Relaxed crystal structures

Sm3Pd2Ge3 (Cmcm), relaxed in r2SCAN:
{"group": "Cmcm", "cell": {"a": 4.373, "b": 10.646, "c": 14.708}, "sites": [["Sm", "4c", 0, 0.1292, 0.25], ["Sm", "8f", 0, 0.4024, 0.107], ["Pd", "8f", 0, 0.3057, 0.6016], ["Ge", "4c", 0, 0.8361, 0.25], ["Ge", "8f", 0, 0.1082, 0.0395]]}
